Relaxed structures from a DFT study of these cases:
- MoO2Cl2 adsorbed on a full inhibitor layer of butylamine (bound by BuNH2 + OH* → C4H10N* + H2O; 3.6 per nm²) on amorphous Al2O3 with 7.2 OH per nm²
- the reaction O-H* + MoO2Cl2 → O-MoO2Cl* + HCl at a full inhibitor layer of butylamine (bound by BuNH2 + OH* → C4H10N* + H2O; 3.6 per nm²) on amorphous Al2O3 with 7.2 OH per nm²
- the reaction [C4H10N]* + MoO2Cl2 → Cl* + [C4H10N]MoO2Cl at a full inhibitor layer of butylamine (bound by BuNH2 + OH* → C4H10N* + H2O; 3.6 per nm²) on amorphous Al2O3 with 7.2 OH per nm²
- MoO2Cl2 adsorbed on a full inhibitor layer of butylamine (bound by BuNH2 + OH* → C4H10N* + H2O; 3.6 per nm²), less one molecule per cell, on amorphous Al2O3 with 7.2 OH per nm²
- the reaction O-H* + MoO2Cl2 → O-MoO2Cl* + HCl at a full inhibitor layer of butylamine (bound by BuNH2 + OH* → C4H10N* + H2O; 3.6 per nm²), less one molecule per cell, on amorphous Al2O3 with 7.2 OH per nm²
- the reaction [C4H10N]* + MoO2Cl2 → Cl* + [C4H10N]MoO2Cl* at a full inhibitor layer of butylamine (bound by BuNH2 + OH* → C4H10N* + H2O; 3.6 per nm²), less one molecule per cell, on amorphous Al2O3 with 7.2 OH per nm²

They can include metastable forms and reference structures, such as a clean host or a free molecule. Learned potentials proposed many of the starting structures, and made any amorphous part.

A slab (Al36C16H50N4O57), relaxed in r2SCAN+rVV10 with the first 52 atoms held:
163
Lattice="10.3634 0 0 -0.0736 10.699 0 0 0 30" pbc="T T F"
H 0.559 4.656 6
H 9.607 0.713 6.199
H 5.632 10.403 6.731
O 0.467 5.129 6.829
O 9.748 10.666 6.761
H 9.216 6.821 7.071
O 5.081 10.394 7.52
H 5.85 3.325 7.611
H 1.074 0.032 7.696
O 8.667 6.339 7.703
O 9.895 2.857 7.856
O 7.309 9.059 7.923
O 7.394 1.112 8.008
O 5.21 2.731 8.013
O 2.407 3.369 8.13
Al 9.449 4.684 8.081
Al 1.776 5.05 8.104
O 2.843 6.349 8.106
Al 8.641 10.293 8.097
O 1.708 0.529 8.281
Al 1.059 2.227 8.485
Al 5.694 1.061 8.626
O 7.882 4.029 8.639
O 9.609 8.793 8.656
Al 8.473 2.212 8.85
Al 5.698 9.097 8.78
Al 8.071 7.672 8.858
O 3.776 9.044 9.201
Al 3.864 3.176 9.336
O 0.419 4.942 9.326
O 9.387 0.712 9.424
Al 3.141 7.388 9.432
O 4.031 1.361 9.509
O 6.329 7.542 9.528
Al 2.936 10.63 9.5
O 5.972 10.427 9.972
Al 6.879 4.149 10.114
O 0.801 2.328 10.245
O 5.134 4.168 10.174
Al 10.305 8.272 10.16
O 1.593 7.613 10.329
O 9.011 7.104 10.36
O 7.605 2.534 10.503
O 2.728 4.054 10.619
Al 0.226 0.58 10.739
O 4.096 6.629 10.674
Al 0.954 4.024 10.781
O 1.936 10.629 10.955
O 7.274 5.504 11.122
Al 5.875 6.843 11.183
O 9.971 9.604 11.252
Al 4.009 4.947 11.604
Al 8.882 5.956 11.695
Al 5.941 10.109 11.665
O 10.094 4.623 11.937
Al 8.123 1.664 12.011
Al 1.979 7.224 12.095
O 9.861 1.362 12.228
O 6.341 8.386 12.171
O 7.339 0.197 12.379
O 5.27 5.905 12.591
Al 2.578 10.399 12.626
O 4.483 10.564 12.599
O 4.539 3.49 12.691
O 2.54 5.666 12.718
O 0.292 7.492 12.758
O 2.789 8.564 12.89
Al 10.076 9.187 12.902
O 2.362 1.419 13.201
O 7.512 2.727 13.394
O 8.66 5.948 13.474
O 0.927 10.212 13.523
Al 0.544 1.223 13.827
Al 3.468 2.586 13.753
Al 5.888 3.292 13.795
Al 9.919 4.561 13.794
Al 7.096 8.587 13.789
O 0.416 3.02 14.114
O 8.838 8.772 14.078
Al 5.001 0.061 14.34
Al 5.219 6.22 14.263
O 4.977 1.855 14.549
H 1.294 3.304 14.546
Al 2.405 5.456 14.626
O 0.645 5.627 14.636
O 6.601 7.18 14.723
Al 10.208 7.232 14.657
Al 2.791 8.426 14.701
O 9.256 0.996 14.768
O 2.76 3.753 14.794
O 6.503 9.995 14.762
O 6.102 4.725 14.855
O 3.673 6.798 14.864
Al 8.372 2.503 14.978
Al 7.719 5.686 15.002
O 3.641 9.891 15.112
O 8.746 4.172 15.231
O 1.214 8.1 15.378
Al 7.994 10.63 15.549
H 2.296 0.469 15.676
N 1.35 0.854 15.778
H 0.797 0.023 15.981
N 8.872 6.796 16.087
H 6.305 1.716 16.228
N 7.314 1.613 16.301
H 8.38 7.669 16.273
N 2.274 5.579 16.717
H 2.088 2.497 16.811
H 1.96 6.541 16.847
H 9.492 9.351 16.801
C 1.285 1.766 16.929
H 0.348 2.333 16.868
O 8.613 9.729 16.89
H 1.49 4.989 16.98
H 4.262 5.897 17.238
H 4.013 1.37 17.283
H 9.716 5.339 17.343
H 3.708 4.235 17.383
C 9.481 6.409 17.373
H 0.064 6.949 17.506
C 3.428 5.274 17.574
C 7.703 1.849 17.714
H 2.498 10.057 17.664
H 8.787 2 17.761
H 7.173 3.938 17.767
C 3.915 0.919 18.275
H 7.506 0.948 18.304
C 1.368 1.046 18.271
H 5.907 2.846 18.301
C 6.987 3.027 18.348
C 2.603 0.156 18.414
H 4.774 0.259 18.417
H 0.464 0.438 18.398
H 8.221 7.759 18.447
H 7.728 6.076 18.598
C 8.602 6.739 18.573
H 2.145 7.412 18.843
H 3.978 1.724 19.014
H 1.357 1.796 19.073
C 3.162 5.514 19.053
H 3.872 7.542 19.095
H 2.272 4.948 19.358
C 2.98 6.986 19.41
H 2.495 10.359 19.389
H 3.996 5.108 19.633
C 7.412 3.218 19.801
H 8.41 3.669 19.83
H 10.283 7.262 19.787
C 9.373 6.659 19.885
H 6.273 5.035 20.138
H 9.711 5.631 20.063
H 7.51 2.235 20.275
C 6.432 4.06 20.605
H 5.462 3.561 20.667
C 2.738 7.194 20.899
H 8.274 8.202 20.925
C 8.574 7.163 21.08
H 2.603 8.249 21.143
H 7.666 6.576 21.228
H 1.844 6.659 21.227
H 3.581 6.82 21.486
H 6.786 4.231 21.623
H 9.157 7.116 22.002

A slab (Al36C16H50N4O57), relaxed in r2SCAN+rVV10 with the first 52 atoms held:
163
Lattice="10.3634 0 0 -0.0736 10.699 0 0 0 30" pbc="T T F"
H 0.559 4.656 6
H 9.607 0.713 6.199
H 5.632 10.403 6.731
O 0.467 5.129 6.829
O 9.748 10.666 6.761
H 9.216 6.821 7.071
O 5.081 10.394 7.52
H 5.85 3.325 7.611
H 1.074 0.032 7.696
O 8.667 6.339 7.703
O 9.895 2.857 7.856
O 7.309 9.059 7.923
O 7.394 1.112 8.008
O 5.21 2.731 8.013
O 2.407 3.369 8.13
Al 9.449 4.684 8.081
Al 1.776 5.05 8.104
O 2.843 6.349 8.106
Al 8.641 10.293 8.097
O 1.708 0.529 8.281
Al 1.059 2.227 8.485
Al 5.694 1.061 8.626
O 7.882 4.029 8.639
O 9.609 8.793 8.656
Al 8.473 2.212 8.85
Al 5.698 9.097 8.78
Al 8.071 7.672 8.858
O 3.776 9.044 9.201
Al 3.864 3.176 9.336
O 0.419 4.942 9.326
O 9.387 0.712 9.424
Al 3.141 7.388 9.432
O 4.031 1.361 9.509
O 6.329 7.542 9.528
Al 2.936 10.63 9.5
O 5.972 10.427 9.972
Al 6.879 4.149 10.114
O 0.801 2.328 10.245
O 5.134 4.168 10.174
Al 10.305 8.272 10.16
O 1.593 7.613 10.329
O 9.011 7.104 10.36
O 7.605 2.534 10.503
O 2.728 4.054 10.619
Al 0.226 0.58 10.739
O 4.096 6.629 10.674
Al 0.954 4.024 10.781
O 1.936 10.629 10.955
O 7.274 5.504 11.122
Al 5.875 6.843 11.183
O 9.971 9.604 11.252
Al 4.009 4.947 11.604
Al 8.883 5.956 11.695
Al 5.942 10.107 11.664
O 10.093 4.621 11.937
Al 8.125 1.66 12.009
Al 1.979 7.223 12.094
O 9.862 1.36 12.231
O 6.341 8.385 12.172
O 7.343 0.192 12.377
O 5.271 5.902 12.589
Al 2.578 10.4 12.628
O 4.483 10.561 12.596
O 4.536 3.488 12.687
O 2.539 5.665 12.718
O 0.291 7.488 12.754
O 2.785 8.567 12.888
Al 10.077 9.185 12.902
O 2.362 1.417 13.21
O 7.512 2.725 13.389
O 8.662 5.949 13.475
O 0.927 10.208 13.529
Al 0.544 1.217 13.836
Al 3.467 2.589 13.755
Al 5.887 3.293 13.788
Al 9.92 4.557 13.795
Al 7.098 8.588 13.79
O 0.419 3.017 14.112
O 8.841 8.761 14.079
Al 4.998 0.059 14.337
Al 5.215 6.223 14.26
O 4.978 1.854 14.543
H 1.296 3.307 14.539
Al 2.407 5.461 14.631
O 0.645 5.624 14.638
O 6.599 7.18 14.721
Al 10.196 7.227 14.652
Al 2.782 8.434 14.699
O 9.254 0.99 14.773
O 2.767 3.763 14.794
O 6.504 9.996 14.763
O 6.098 4.725 14.85
O 3.671 6.807 14.854
Al 8.369 2.497 14.974
Al 7.712 5.683 14.996
O 3.636 9.896 15.112
O 8.741 4.166 15.226
O 1.206 8.092 15.374
Al 7.989 10.632 15.565
H 2.299 0.504 15.725
N 1.347 0.879 15.804
H 0.798 0.057 16.051
H 6.286 1.698 16.123
N 8.869 6.782 16.088
N 7.288 1.614 16.281
H 8.38 7.651 16.303
H 1.971 2.666 16.656
N 2.249 5.671 16.727
H 1.81 6.597 16.706
H 9.474 9.34 16.82
C 1.263 1.865 16.889
H 0.262 2.315 16.863
O 8.597 9.725 16.906
H 1.532 5.03 17.052
H 9.803 5.298 17.227
H 4.219 6.173 17.195
C 9.458 6.328 17.357
H -0.027 6.941 17.599
C 7.542 1.912 17.714
C 3.373 5.675 17.677
H 8.522 2.393 17.824
H 6.445 3.762 17.753
H 3.668 4.637 17.854
H 5.487 2.34 18.125
H 1.969 8.073 18.131
H 2.525 0.835 18.285
H 7.594 0.978 18.283
C 1.535 1.309 18.276
C 6.466 2.81 18.297
H 3.685 8.33 18.328
H 7.671 5.712 18.408
H 0.808 0.519 18.507
C 8.501 6.42 18.537
H 8.062 7.424 18.552
C 2.807 7.886 18.813
C 3.038 6.387 18.983
H 2.18 3.194 19.08
C 1.472 2.397 19.341
H 0.477 2.86 19.323
H 2.152 5.921 19.436
H 3.857 6.239 19.694
C 6.65 3.049 19.789
H 5.526 4.891 19.9
H 9.614 5.138 19.868
C 9.218 6.162 19.858
H 10.091 6.822 19.91
H 7.622 3.526 19.965
H 2.372 9.652 20.005
C 2.542 8.583 20.141
H 4.56 3.448 20.206
H 6.686 2.083 20.305
C 5.539 3.908 20.374
H 1.66 8.166 20.635
C 1.777 1.887 20.742
H 2.775 1.445 20.787
H 3.388 8.46 20.823
H 1.063 1.116 21.042
H 7.48 5.721 21.083
C 8.338 6.394 21.078
H 7.954 7.417 21.084
H 5.659 4.056 21.448
H 1.735 2.689 21.482
H 8.889 6.238 22.008

A slab (Al36C16Cl2H50MoN4O59), relaxed in r2SCAN+rVV10 with the first 52 atoms held:
168
Lattice="10.3634 0 0 -0.0736 10.699 0 0 0 30" pbc="T T F"
H 0.559 4.656 6
H 9.607 0.713 6.199
H 5.632 10.403 6.731
O 0.467 5.129 6.829
O 9.748 10.666 6.761
H 9.216 6.821 7.071
O 5.081 10.394 7.52
H 5.85 3.325 7.611
H 1.074 0.032 7.696
O 8.667 6.339 7.703
O 9.895 2.857 7.856
O 7.309 9.059 7.923
O 7.394 1.112 8.008
O 5.21 2.731 8.013
O 2.407 3.369 8.13
Al 9.449 4.684 8.081
Al 1.776 5.05 8.104
O 2.843 6.349 8.106
Al 8.641 10.293 8.097
O 1.708 0.529 8.281
Al 1.059 2.227 8.485
Al 5.694 1.061 8.626
O 7.882 4.029 8.639
O 9.609 8.793 8.656
Al 8.473 2.212 8.85
Al 5.698 9.097 8.78
Al 8.071 7.672 8.858
O 3.776 9.044 9.201
Al 3.864 3.176 9.336
O 0.419 4.942 9.326
O 9.387 0.712 9.424
Al 3.141 7.388 9.432
O 4.031 1.361 9.509
O 6.329 7.542 9.528
Al 2.936 10.63 9.5
O 5.972 10.427 9.972
Al 6.879 4.149 10.114
O 0.801 2.328 10.245
O 5.134 4.168 10.174
Al 10.305 8.272 10.16
O 1.593 7.613 10.329
O 9.011 7.104 10.36
O 7.605 2.534 10.503
O 2.728 4.054 10.619
Al 0.226 0.58 10.739
O 4.096 6.629 10.674
Al 0.954 4.024 10.781
O 1.936 10.629 10.955
O 7.274 5.504 11.122
Al 5.875 6.843 11.183
O 9.971 9.604 11.252
Al 4.009 4.947 11.604
Al 8.873 5.946 11.684
Al 5.937 10.126 11.663
O 10.1 4.636 11.921
Al 8.137 1.663 11.999
Al 1.964 7.243 12.11
O 6.342 8.392 12.147
O 9.868 1.342 12.239
O 7.345 0.203 12.375
O 5.277 5.909 12.59
Al 2.587 10.397 12.631
O 4.481 10.581 12.58
O 4.579 3.493 12.667
O 2.537 5.684 12.71
O 0.272 7.555 12.845
O 2.8 8.57 12.882
Al 10.045 9.253 12.935
O 2.386 1.424 13.182
O 7.543 2.72 13.379
O 8.683 5.952 13.455
O 0.945 10.221 13.553
Al 3.501 2.589 13.718
Al 0.607 1.236 13.848
Al 5.919 3.292 13.789
Al 9.947 4.561 13.772
Al 7.057 8.599 13.762
O 0.467 3.034 14.05
O 8.752 9.039 14.149
Al 4.971 0.093 14.33
Al 5.266 6.217 14.263
O 4.994 1.873 14.531
H 1.348 3.331 14.475
Al 2.466 5.463 14.632
O 0.701 5.588 14.633
O 2.803 3.762 14.747
Al -0.017 7.193 14.706
O 6.659 7.179 14.697
Al 2.841 8.435 14.697
O 6.433 9.987 14.717
O 9.346 0.999 14.813
O 6.149 4.727 14.84
O 3.729 6.816 14.835
Al 8.406 2.491 14.956
Al 7.763 5.686 14.986
O 3.602 9.939 15.073
O 8.784 4.161 15.195
Al 8.033 10.544 15.346
O 1.305 8.065 15.413
H 2.368 0.596 15.8
N 1.426 0.994 15.847
H 0.862 0.2 16.145
N 8.97 6.755 16.065
N 7.356 1.585 16.22
H 6.345 1.655 16.206
H 8.515 7.619 16.349
H 0.499 2.724 16.582
N 2.413 5.579 16.709
H 2.234 2.674 16.771
H 2.058 6.526 16.848
C 1.332 2.067 16.862
O 8.086 9.603 16.911
H 1.686 4.956 17.047
H 9.999 5.196 16.985
H 4.406 6.028 17.105
C 9.659 6.199 17.251
H 3.955 4.347 17.377
C 3.63 5.382 17.515
H 0.175 6.811 17.466
C 7.814 1.892 17.598
H 8.804 2.368 17.569
O 5.996 7.718 17.573
O 5.346 10.376 17.556
H 6.791 3.766 17.878
Mo 6.569 9.271 17.922
H 9.564 9.307 18.05
H 2.656 0.061 18.18
H 7.964 0.972 18.18
H 0.231 0.947 18.311
C 1.123 1.579 18.288
H 5.847 2.338 18.266
H 3.779 2.344 18.398
C 6.844 2.778 18.354
H 7.979 5.466 18.414
C 8.847 6.125 18.532
H 2.103 7.404 18.718
H 3.798 7.816 18.75
H 8.451 7.113 18.785
C 2.308 0.827 18.883
H 0.892 2.449 18.918
C 3.429 5.716 18.986
Cl -0.023 9.104 19.074
C 3.047 7.174 19.22
C 3.45 1.754 19.256
H 2.665 5.055 19.418
H 9.971 4.59 19.546
H 4.358 5.498 19.519
H 4.315 1.197 19.621
H 0.341 6.179 19.592
C 9.746 5.656 19.676
H 1.976 0.289 19.774
C 7.211 2.895 19.828
H 8.232 3.282 19.924
H 3.142 2.455 20.037
H 6.269 4.802 20.237
Cl 6.92 9.405 20.158
H 7.225 1.889 20.264
H 5.225 3.41 20.519
C 6.249 3.775 20.61
C 2.917 7.521 20.696
H 2.646 8.569 20.835
C 9.171 5.915 21.06
H 8.214 5.414 21.2
H 2.15 6.91 21.179
H 9.01 6.986 21.208
H 3.859 7.347 21.223
H 6.502 3.803 21.671
H 9.849 5.566 21.842

A slab (Al36C16ClH49MoN4O59), relaxed in r2SCAN+rVV10 with the first 52 atoms held:
166
Lattice="10.3634 0 0 -0.0736 10.699 0 0 0 30" pbc="T T F"
H 0.559 4.656 6
H 9.607 0.713 6.199
H 5.632 10.403 6.731
O 0.467 5.129 6.829
O 9.748 10.666 6.761
H 9.216 6.821 7.071
O 5.081 10.394 7.52
H 5.85 3.325 7.611
H 1.074 0.032 7.696
O 8.667 6.339 7.703
O 9.895 2.857 7.856
O 7.309 9.059 7.923
O 7.394 1.112 8.008
O 5.21 2.731 8.013
O 2.407 3.369 8.13
Al 9.449 4.684 8.081
Al 1.776 5.05 8.104
O 2.843 6.349 8.106
Al 8.641 10.293 8.097
O 1.708 0.529 8.281
Al 1.059 2.227 8.485
Al 5.694 1.061 8.626
O 7.882 4.029 8.639
O 9.609 8.793 8.656
Al 8.473 2.212 8.85
Al 5.698 9.097 8.78
Al 8.071 7.672 8.858
O 3.776 9.044 9.201
Al 3.864 3.176 9.336
O 0.419 4.942 9.326
O 9.387 0.712 9.424
Al 3.141 7.388 9.432
O 4.031 1.361 9.509
O 6.329 7.542 9.528
Al 2.936 10.63 9.5
O 5.972 10.427 9.972
Al 6.879 4.149 10.114
O 0.801 2.328 10.245
O 5.134 4.168 10.174
Al 10.305 8.272 10.16
O 1.593 7.613 10.329
O 9.011 7.104 10.36
O 7.605 2.534 10.503
O 2.728 4.054 10.619
Al 0.226 0.58 10.739
O 4.096 6.629 10.674
Al 0.954 4.024 10.781
O 1.936 10.629 10.955
O 7.274 5.504 11.122
Al 5.875 6.843 11.183
O 9.971 9.604 11.252
Al 4.009 4.947 11.604
Al 8.873 5.946 11.688
Al 5.939 10.126 11.663
O 10.104 4.636 11.929
Al 8.136 1.669 12.001
Al 1.969 7.24 12.111
O 6.342 8.392 12.149
O 9.869 1.35 12.235
O 7.345 0.209 12.369
O 5.28 5.911 12.59
Al 2.586 10.4 12.627
O 4.479 10.583 12.576
O 4.565 3.503 12.684
O 2.54 5.679 12.716
O 0.277 7.551 12.844
O 2.805 8.569 12.881
Al 10.043 9.247 12.931
O 2.384 1.428 13.18
O 7.54 2.727 13.38
O 8.683 5.953 13.462
O 0.943 10.22 13.535
Al 3.491 2.593 13.736
Al 0.598 1.236 13.837
Al 5.915 3.295 13.793
Al 9.949 4.564 13.783
Al 7.057 8.597 13.766
O 0.458 3.031 14.077
O 8.754 9.032 14.14
Al 4.974 0.094 14.323
Al 5.271 6.216 14.263
O 4.991 1.873 14.531
H 1.336 3.321 14.517
Al 2.468 5.455 14.641
O 0.705 5.594 14.641
Al -0.012 7.201 14.706
O 6.657 7.183 14.712
Al 2.853 8.431 14.693
O 6.435 9.994 14.703
O 9.332 1.001 14.8
O 2.787 3.749 14.786
O 6.15 4.729 14.846
O 3.732 6.81 14.837
Al 8.403 2.496 14.959
Al 7.769 5.694 15
O 3.615 9.933 15.078
O 8.783 4.167 15.209
Al 8.027 10.549 15.346
O 1.314 8.075 15.411
H 2.378 0.582 15.753
N 1.409 0.909 15.801
H 0.905 0.043 15.993
N 8.981 6.775 16.071
N 7.341 1.592 16.218
H 6.329 1.654 16.184
H 8.537 7.649 16.341
H 0.361 2.497 16.68
N 2.418 5.599 16.721
H 2.06 6.547 16.841
C 1.204 1.84 16.926
O 8.114 9.592 16.878
H 2.081 2.489 16.986
H 10.002 5.23 17.022
H 1.69 4.977 17.061
H 4.415 6.044 17.118
C 9.69 6.25 17.259
H 3.943 4.376 17.443
H 0.226 6.85 17.426
C 3.627 5.419 17.542
C 7.764 1.909 17.604
H 8.744 2.407 17.594
O 5.452 10.322 17.736
O 6.164 7.686 17.813
H 6.714 3.77 17.883
Mo 6.738 9.266 18.034
H 2.48 10.412 18.027
H 0.092 0.44 18.094
H 7.927 0.993 18.188
C 0.933 1.129 18.246
H 5.774 2.327 18.243
C 6.767 2.777 18.348
H 3.599 1.952 18.543
H 7.983 5.684 18.478
C 8.921 6.245 18.567
H 3.786 7.894 18.682
C 2.135 0.367 18.8
H 8.643 7.27 18.836
H 2.084 7.498 18.753
H 0.595 1.865 18.987
C 3.421 5.802 18.999
C 3.056 7.27 19.207
C 3.22 1.297 19.331
H 9.982 4.614 19.492
H 2.654 5.157 19.451
H 4.348 5.597 19.539
H 0.409 6.169 19.643
H 1.72 10.408 19.605
H 4.074 0.737 19.717
C 9.794 5.678 19.684
C 7.114 2.884 19.828
H 8.129 3.282 19.939
H 2.833 1.93 20.134
H 6.159 4.78 20.25
Cl 7.379 9.537 20.208
H 7.134 1.875 20.254
H 5.111 3.379 20.485
C 6.133 3.747 20.605
C 3.019 7.64 20.684
H 2.782 8.694 20.831
C 9.202 5.869 21.073
H 8.224 5.393 21.16
H 2.27 7.05 21.22
H 3.987 7.447 21.155
H 9.07 6.932 21.291
H 6.364 3.757 21.672
H 9.85 5.447 21.844

A slab (Al36C16H50N4O57), relaxed in r2SCAN+rVV10 with the first 52 atoms held:
163
Lattice="10.3634 0 0 -0.0736 10.699 0 0 0 30" pbc="T T F"
H 0.559 4.656 6
H 9.607 0.713 6.199
H 5.632 10.403 6.731
O 0.467 5.129 6.829
O 9.748 10.666 6.761
H 9.216 6.821 7.071
O 5.081 10.394 7.52
H 5.85 3.325 7.611
H 1.074 0.032 7.696
O 8.667 6.339 7.703
O 9.895 2.857 7.856
O 7.309 9.059 7.923
O 7.394 1.112 8.008
O 5.21 2.731 8.013
O 2.407 3.369 8.13
Al 9.449 4.684 8.081
Al 1.776 5.05 8.104
O 2.843 6.349 8.106
Al 8.641 10.293 8.097
O 1.708 0.529 8.281
Al 1.059 2.227 8.485
Al 5.694 1.061 8.626
O 7.882 4.029 8.639
O 9.609 8.793 8.656
Al 8.473 2.212 8.85
Al 5.698 9.097 8.78
Al 8.071 7.672 8.858
O 3.776 9.044 9.201
Al 3.864 3.176 9.336
O 0.419 4.942 9.326
O 9.387 0.712 9.424
Al 3.141 7.388 9.432
O 4.031 1.361 9.509
O 6.329 7.542 9.528
Al 2.936 10.63 9.5
O 5.972 10.427 9.972
Al 6.879 4.149 10.114
O 0.801 2.328 10.245
O 5.134 4.168 10.174
Al 10.305 8.272 10.16
O 1.593 7.613 10.329
O 9.011 7.104 10.36
O 7.605 2.534 10.503
O 2.728 4.054 10.619
Al 0.226 0.58 10.739
O 4.096 6.629 10.674
Al 0.954 4.024 10.781
O 1.936 10.629 10.955
O 7.274 5.504 11.122
Al 5.875 6.843 11.183
O 9.971 9.604 11.252
Al 4.009 4.947 11.604
Al 8.884 5.957 11.69
Al 5.934 10.106 11.666
O 10.103 4.623 11.942
Al 8.12 1.651 12.003
Al 1.986 7.224 12.097
O 9.857 1.355 12.24
O 6.337 8.389 12.179
O 7.344 0.18 12.377
O 5.274 5.897 12.581
Al 2.571 10.402 12.628
O 4.479 10.581 12.598
O 4.519 3.495 12.699
O 2.544 5.666 12.726
O 0.308 7.478 12.758
O 2.805 8.569 12.885
Al 10.078 9.16 12.9
O 2.347 1.415 13.234
O 7.51 2.729 13.368
O 8.653 5.955 13.455
O 0.922 10.195 13.519
Al 3.449 2.597 13.77
Al 5.887 3.303 13.781
Al 9.918 4.585 13.793
Al 7.117 8.623 13.794
Al 0.524 1.191 13.854
O 8.862 8.72 14.09
O 0.359 3 14.152
Al 5.217 6.235 14.244
Al 4.988 0.079 14.339
O 4.967 1.872 14.551
H 1.24 3.288 14.581
Al 2.405 5.466 14.637
O 0.644 5.632 14.661
O 6.587 7.208 14.711
Al 10.223 7.259 14.717
Al 2.814 8.426 14.694
O 9.212 0.964 14.804
O 2.717 3.752 14.81
O 6.099 4.74 14.837
O 6.497 10.03 14.771
Al 8.412 2.53 14.928
O 3.679 6.792 14.863
Al 7.709 5.719 14.967
O 3.655 9.889 15.125
O 8.728 4.203 15.205
O 1.261 8.086 15.385
Al 7.964 0.032 15.651
H 2.259 0.479 15.723
N 1.291 0.804 15.805
H 0.707 10.639 16.003
H 6.273 1.918 16.095
N 8.865 6.783 16.108
N 7.264 1.765 16.27
H 8.431 7.673 16.353
H 1.856 2.537 16.804
N 2.26 5.551 16.781
C 1.141 1.72 16.946
H 0.138 2.16 16.898
H 1.423 4.991 16.909
H 5.044 5.918 16.86
H 1.971 6.514 16.954
H 5.881 8.252 16.978
O 8.447 9.792 16.987
H 9.876 5.27 17.133
C 9.258 6.138 17.375
H 3.561 4.087 17.464
H 3.487 7.862 17.476
C 7.566 2.248 17.644
H 7.949 3.277 17.609
H 7.823 9.593 17.688
H 2.928 10.493 17.726
C 3.273 5.101 17.755
C 4.511 5.983 17.81
H 8.369 5.726 17.88
H 0.475 7.513 17.882
H 5.526 2.757 18.009
C 5.513 8.29 18.007
H 8.357 1.625 18.077
C 4.25 7.448 18.145
C 1.343 1.052 18.298
H 5.319 9.338 18.252
H 0.62 0.231 18.398
H 3.468 1.348 18.39
C 9.971 7.046 18.363
C 2.757 0.521 18.509
C 6.332 2.22 18.527
H 5.986 1.185 18.647
H 5.185 5.556 18.563
H 9.313 7.88 18.635
H 6.303 7.919 18.671
H 2.831 5.045 18.761
H 1.106 1.777 19.088
H 3.848 7.527 19.162
H 0.604 5.401 19.329
C 0.011 6.279 19.617
H 6.912 3.889 19.741
C 6.559 2.861 19.888
C 2.857 10.579 19.879
H 2.168 9.741 20.002
H 3.871 10.2 20.026
H 9.474 5.883 20.101
H 4.484 3.387 20.231
H 1.74 7.46 20.163
H 7.364 2.335 20.413
C 0.801 7.121 20.608
H 2.723 0.597 20.678
C 5.299 2.866 20.743
H 4.959 1.848 20.944
H 0.239 8.01 20.902
H 1.043 6.562 21.514
H 5.462 3.362 21.702
